Relaxed surfaces of LuZrBi2 (R-3m)

Miller indices refer to the conventional cell with roughly a = 4.3 Å, c = 20.9 Å. A slab's termination, or an adsorbate's site, needn't be the most stable one. Unless it was free, the lattice is the bulk crystal's, which may come from another functional.

A (10-14) slab (8 Bi, 4 Lu and 4 Zr atoms), relaxed in r2SCAN with the first 8 atoms held:
16
Lattice="4.275 0 0 0 8.6512 0 0 0 24.4089" pbc="T T F"
Zr 0 0.1 10.684
Bi 2.138 2.229 10.708
Lu 0 4.426 10.684
Bi 2.138 6.623 10.66
Bi 0 0.085 13.701
Zr 2.138 2.213 13.725
Bi 0 4.342 13.748
Lu 2.138 6.539 13.725
Bi 0 0.123 7.446
Bi 0 4.575 7.413
Lu 2.138 2.344 7.779
Zr 2.138 6.695 7.854
Zr 0 4.27 16.555
Lu 0 8.62 16.63
Bi 2.138 2.191 16.963
Bi 2.138 6.39 16.996
